Relaxed structures: In0.125Al0.875As0.6875P0.3125/In0.125Al0.875P on GaAs(001)

Each layer is strained to the substrate's lattice, and an alloy is one quasirandom cell.

A superlattice of the two layers (Al41As18In7P30), relaxed in r2SCAN:
96
Lattice="7.9917 0 0 0 7.9917 0 0 0 33.0632" pbc="T T T"
Al 0.017 4.019 0.703
In 0.008 7.961 0.694
Al 3.983 7.977 0.723
Al 3.979 4.005 0.773
As 6.014 3.99 2.148
As 5.906 0.007 2.218
As 1.976 4.017 2.173
As 2.083 7.974 2.223
Al 1.962 2.003 3.572
Al 6.025 2.014 3.613
Al 2.002 5.991 3.606
Al 5.986 5.979 3.585
P 0.023 1.99 4.949
As 3.967 2.001 4.969
As 3.994 5.996 5.011
As 7.989 6.006 4.997
Al 0.058 3.939 6.324
Al 3.976 0.018 6.409
Al 0.014 0.062 6.362
Al 3.931 3.985 6.372
As 5.995 3.897 7.645
P 6.005 0.094 7.661
P 1.99 3.995 7.735
P 1.979 7.99 7.746
Al 2.005 2.002 9.059
Al 5.981 1.961 9.093
Al 1.963 5.986 9.09
In 6.02 6.02 9.128
As 0.005 2.082 10.446
As 3.986 1.978 10.513
P 0.111 5.91 10.538
As 3.883 6.015 10.612
Al 0.02 4.016 11.931
Al 3.985 3.968 11.942
Al 3.972 0.032 12.007
In 0.029 7.978 11.975
As 5.992 3.993 13.342
As 2.007 3.964 13.369
As 2.089 0.037 13.532
As 5.91 0.014 13.485
Al 2.035 5.952 14.789
Al 5.955 5.958 14.809
Al 1.983 2.05 14.894
Al 6.012 2.046 14.851
As 0.013 5.885 16.125
P 7.984 2.11 16.185
As 4.008 2.023 16.294
As 3.978 5.971 16.258
In 0.021 0.016 17.611
Al 0.017 3.981 17.638
Al 3.985 4.013 17.709
Al 3.98 7.977 17.67
P 6.014 4.093 18.946
P 1.984 3.99 19.03
P 5.912 7.892 19.007
P 2.084 0.005 19.094
Al 2.01 2.008 20.39
In 5.985 2.011 20.385
Al 2.003 5.982 20.377
Al 5.993 5.981 20.378
P 0.003 5.995 21.702
P 3.997 5.982 21.706
P 0.099 1.995 21.786
P 3.899 2.004 21.804
Al 3.983 4.012 23.05
Al 0.018 4.011 23.052
Al 0.017 7.976 23.055
Al 3.982 7.972 23.055
P 5.985 3.996 24.341
P 2.011 4.008 24.367
P 1.998 7.98 24.385
P 5.997 7.991 24.359
Al 2.012 2.009 25.676
Al 5.982 2.008 25.672
Al 2.01 5.984 25.674
Al 5.982 5.983 25.669
P 0.009 5.902 26.931
P 3.997 1.987 27.021
P 0.001 2.089 26.955
P 3.986 6.004 26.998
Al 0.019 4.011 28.343
Al 3.983 4.009 28.307
In 0.022 7.977 28.372
Al 3.981 7.976 28.355
P 5.975 4.095 29.59
P 2.026 3.996 29.679
P 5.888 7.895 29.732
P 2.109 0 29.816
Al 2.039 2.037 31.067
In 5.953 2.042 31.067
Al 5.952 5.95 31.058
Al 2.04 5.955 31.065
P 7.988 5.885 32.303
P 0.101 2.1 32.402
P 3.894 2.019 32.54
P 3.998 5.965 32.457
